Relaxed structures: Cmcm KCuO2(110) on F-43m SiC(111)B

2 cells of KCuO2(110) on 8 of SiC(111)B, with [1-10] along [10-1]; the film is strained by −0.5% and −1.5% in the plane and +1.7% along its normal. The learned potential PET-MAD placed the film on the substrate, for up to three pairs of terminations. DFT then relaxed up to 6 Å on each side of the interface, with the rest of the substrate held and the rest of the film rigid, and the same atoms of each slab alone.

The interface (72 C, 24 Cu, 24 K, 48 O and 72 Si atoms), relaxed in r2SCAN+rVV10:
240
Lattice="6.1523 0 0 0 10.6561 0 0 0 60.48" pbc="T T F"
Si 0.001 0.042 7.261
Si 1.499 2.637 7.259
Si 4.652 2.639 7.26
Si 3.078 5.37 7.261
Si 1.576 7.967 7.26
Si 4.576 7.965 7.259
C 1.515 0.898 7.543
C 4.641 0.9 7.546
C 0.001 3.517 7.545
C 3.075 3.548 7.502
C 1.565 6.228 7.546
C 4.591 6.226 7.543
C 3.077 8.845 7.545
C 6.151 8.876 7.502
Si 1.546 0.883 9.425
Si 4.609 0.883 9.426
Si 0 3.559 9.425
Si 1.532 6.211 9.426
Si 4.622 6.211 9.425
Si 3.077 8.887 9.425
Si 3.076 3.551 9.511
Si 0 8.879 9.511
C 0.001 1.776 10.081
C 3.077 1.772 10.061
C 1.535 4.441 10.062
C 4.616 4.441 10.061
C 0.001 7.1 10.061
C 3.077 7.104 10.081
C 1.54 9.769 10.061
C 4.612 9.769 10.062
Si 0 1.776 11.96
Si 3.076 1.776 11.96
Si 1.538 4.44 11.96
Si 4.614 4.44 11.96
Si 0 7.104 11.96
Si 3.076 7.104 11.96
Si 1.538 9.768 11.96
Si 4.614 9.768 11.96
C 0 0 12.587
C 3.076 0 12.587
C 1.538 2.664 12.587
C 4.614 2.664 12.587
C 0 5.328 12.587
C 3.076 5.328 12.587
C 1.538 7.992 12.587
C 4.614 7.992 12.587
Si 0 0 14.471
Si 3.076 0 14.471
Si 1.538 2.664 14.471
Si 4.614 2.664 14.471
Si 0 5.328 14.471
Si 3.076 5.328 14.471
Si 1.538 7.992 14.471
Si 4.614 7.992 14.471
C 1.538 0.888 15.099
C 4.614 0.888 15.099
C 0 3.552 15.099
C 3.076 3.552 15.099
C 1.538 6.216 15.099
C 4.614 6.216 15.099
C 0 8.88 15.099
C 3.076 8.88 15.099
Si 1.538 0.888 16.983
Si 4.614 0.888 16.983
Si 0 3.552 16.983
Si 3.076 3.552 16.983
Si 1.538 6.216 16.983
Si 4.614 6.216 16.983
Si 0 8.88 16.983
Si 3.076 8.88 16.983
C 0 1.776 17.611
C 3.076 1.776 17.611
C 1.538 4.44 17.611
C 4.614 4.44 17.611
C 0 7.104 17.611
C 3.076 7.104 17.611
C 1.538 9.768 17.611
C 4.614 9.768 17.611
Si 0 1.776 19.494
Si 3.076 1.776 19.494
Si 1.538 4.44 19.494
Si 4.614 4.44 19.494
Si 0 7.104 19.494
Si 3.076 7.104 19.494
Si 1.538 9.768 19.494
Si 4.614 9.768 19.494
C 0 0 20.122
C 3.076 0 20.122
C 1.538 2.664 20.122
C 4.614 2.664 20.122
C 0 5.328 20.122
C 3.076 5.328 20.122
C 1.538 7.992 20.122
C 4.614 7.992 20.122
Si 0 0 22.006
Si 3.076 0 22.006
Si 1.538 2.664 22.006
Si 4.614 2.664 22.006
Si 0 5.328 22.006
Si 3.076 5.328 22.006
Si 1.538 7.992 22.006
Si 4.614 7.992 22.006
C 1.538 0.888 22.634
C 4.614 0.888 22.634
C 0 3.552 22.634
C 3.076 3.552 22.634
C 1.538 6.216 22.634
C 4.614 6.216 22.634
C 0 8.88 22.634
C 3.076 8.88 22.634
Si 1.523 0.891 24.538
Si 4.625 0.889 24.541
Si 3.072 3.548 24.501
Si 6.147 3.542 24.532
Si 1.554 6.224 24.532
Si 4.598 6.221 24.535
Si 0.002 8.883 24.505
Si 3.079 8.866 24.544
C 3.074 1.773 25.093
C 1.54 4.443 25.092
C 4.603 4.438 25.104
C 0 7.11 25.086
C 1.534 9.76 25.119
C 4.624 9.757 25.128
C 6.146 1.78 25.26
C 3.079 7.105 25.279
Si 0.002 7.052 26.943
Si 3.065 1.72 26.962
Si 1.497 4.468 26.963
Si 4.623 4.459 26.986
Si 1.583 9.784 27.003
Si 4.589 9.771 27.02
Si 6.15 1.86 27.269
Si 3.072 7.094 27.306
C 6.138 5.322 27.467
C 3.085 10.646 27.53
C 1.632 2.733 27.666
C 4.483 2.728 27.711
C 3.057 5.214 27.73
C 1.435 8.019 27.734
C 0.011 10.636 27.653
C 4.75 8.015 27.78
Si 3.004 3.515 28.732
Si 0.08 8.47 28.992
O 0.044 10.149 29.086
K 4.443 1.052 30.192
K 4.19 6.258 30.243
O 2.974 3.349 30.336
O 0.158 8.076 30.588
O 0.246 2.611 31.032
Cu 1.365 4.053 31.161
Cu 1.611 9.468 31.27
Cu 1.374 1.316 31.404
O 0.038 5.302 31.427
Cu 1.237 6.659 31.4
O 2.499 7.889 31.706
O 2.614 0.158 31.934
O 2.387 5.387 31.897
K 4.523 3.729 32.576
K 4.583 9.087 32.618
K 2.556 6.458 34.287
K 2.549 1.054 34.394
O 4.677 2.437 35.048
O 4.687 7.771 35.033
O 4.683 10.383 35.04
O 4.672 5.057 35.066
Cu 5.782 1.082 35.521
Cu 5.833 3.75 35.529
Cu 5.782 6.41 35.521
Cu 5.833 9.078 35.529
O 0.779 2.404 36.013
O 0.785 5.11 36.008
O 0.779 7.732 36.013
O 0.785 10.438 36.008
K 2.932 3.741 36.752
K 2.932 9.069 36.752
K 1.045 1.087 38.395
K 1.045 6.415 38.395
O 3.198 2.427 39.132
O 3.191 5.049 39.135
O 3.198 7.755 39.132
O 3.191 10.377 39.135
Cu 4.293 1.082 39.621
Cu 4.344 3.75 39.63
Cu 4.293 6.41 39.621
Cu 4.344 9.078 39.63
O 5.442 2.404 40.113
O 5.448 5.11 40.108
O 5.442 7.732 40.113
O 5.448 10.438 40.108
K 1.443 3.741 40.853
K 1.443 9.069 40.853
K 5.708 1.087 42.495
K 5.708 6.415 42.495
O 1.709 2.427 43.232
O 1.702 5.049 43.235
O 1.709 7.755 43.232
O 1.702 10.377 43.235
Cu 2.804 1.082 43.722
Cu 2.855 3.75 43.73
Cu 2.804 6.41 43.722
Cu 2.855 9.078 43.73
O 3.953 2.404 44.214
O 3.959 5.11 44.209
O 3.953 7.732 44.214
O 3.959 10.438 44.209
K 6.106 3.741 44.953
K 6.106 9.069 44.953
K 4.219 1.087 46.596
K 4.219 6.415 46.596
O 0.219 2.427 47.333
O 0.213 5.049 47.336
O 0.219 7.755 47.333
O 0.213 10.377 47.336
Cu 1.315 1.082 47.822
Cu 1.366 3.75 47.831
Cu 1.315 6.41 47.822
Cu 1.366 9.078 47.831
O 2.464 2.404 48.314
O 2.469 5.11 48.309
O 2.464 7.732 48.314
O 2.469 10.438 48.309
K 4.591 3.75 49.132
K 4.591 9.078 49.132
K 2.519 1.087 50.712
K 2.519 6.415 50.712
O 4.573 2.43 51.705
O 4.572 5.068 51.705
O 4.573 7.758 51.705
O 4.572 10.396 51.705
Cu 5.739 1.086 52.045
Cu 5.772 3.751 52.033
Cu 5.739 6.414 52.045
Cu 5.772 9.079 52.033
O 0.785 2.404 52.324
O 0.787 5.096 52.32
O 0.785 7.732 52.324
O 0.787 10.424 52.32
K 2.78 3.746 53.195
K 2.78 9.074 53.195

The strained slab of Cmcm KCuO2(110) alone (24 Cu, 24 K and 48 O atoms), relaxed in r2SCAN+rVV10:
96
Lattice="6.1523 0 0 0 10.6561 0 0 0 38.4" pbc="T T F"
K 4.335 1.057 7.71
K 4.335 6.384 7.708
O 0.165 2.402 8.572
O 0.166 5.038 8.567
O 0.166 7.73 8.568
O 0.166 10.366 8.567
Cu 1.327 1.056 8.87
Cu 1.364 3.72 8.866
Cu 1.328 6.384 8.868
Cu 1.364 9.048 8.864
O 2.531 2.37 9.199
O 2.532 5.071 9.195
O 2.532 7.698 9.195
O 2.531 10.398 9.195
K 4.575 3.724 10.162
K 4.576 9.051 10.161
K 2.533 1.065 11.754
K 2.534 6.393 11.752
O 4.643 2.419 12.585
O 4.643 5.04 12.581
O 4.643 7.747 12.585
O 4.643 10.368 12.581
Cu 5.747 1.064 13.052
Cu 5.798 3.732 13.061
Cu 5.747 6.392 13.052
Cu 5.798 9.06 13.061
O 0.744 2.386 13.544
O 0.75 5.092 13.54
O 0.744 7.714 13.544
O 0.75 10.42 13.54
K 2.897 3.723 14.284
K 2.897 9.051 14.284
K 1.01 1.069 15.926
K 1.01 6.397 15.926
O 3.163 2.409 16.663
O 3.156 5.031 16.666
O 3.163 7.738 16.663
O 3.156 10.359 16.666
Cu 4.258 1.064 17.153
Cu 4.309 3.732 17.162
Cu 4.258 6.392 17.153
Cu 4.309 9.06 17.162
O 5.407 2.386 17.645
O 5.412 5.092 17.64
O 5.407 7.714 17.645
O 5.412 10.42 17.64
K 1.408 3.723 18.384
K 1.408 9.051 18.384
K 5.673 1.069 20.027
K 5.673 6.397 20.027
O 1.673 2.409 20.764
O 1.667 5.031 20.767
O 1.673 7.738 20.764
O 1.667 10.359 20.767
Cu 2.768 1.064 21.253
Cu 2.82 3.732 21.262
Cu 2.768 6.392 21.253
Cu 2.82 9.06 21.262
O 3.918 2.386 21.745
O 3.923 5.092 21.741
O 3.918 7.714 21.745
O 3.923 10.42 21.741
K 6.071 3.723 22.485
K 6.071 9.051 22.485
K 4.184 1.069 24.127
K 4.184 6.397 24.127
O 0.184 2.409 24.864
O 0.177 5.031 24.867
O 0.184 7.738 24.864
O 0.177 10.359 24.867
Cu 1.279 1.064 25.354
Cu 1.331 3.732 25.363
Cu 1.279 6.392 25.354
Cu 1.331 9.06 25.363
O 2.428 2.386 25.846
O 2.434 5.092 25.841
O 2.428 7.714 25.846
O 2.434 10.42 25.841
K 4.556 3.732 26.663
K 4.556 9.06 26.663
K 2.484 1.069 28.244
K 2.484 6.397 28.244
O 4.537 2.412 29.237
O 4.536 5.05 29.236
O 4.537 7.74 29.237
O 4.536 10.378 29.236
Cu 5.704 1.068 29.577
Cu 5.737 3.732 29.564
Cu 5.704 6.396 29.577
Cu 5.737 9.061 29.564
O 0.75 2.386 29.856
O 0.752 5.078 29.852
O 0.75 7.714 29.856
O 0.752 10.406 29.852
K 2.745 3.728 30.727
K 2.745 9.056 30.727
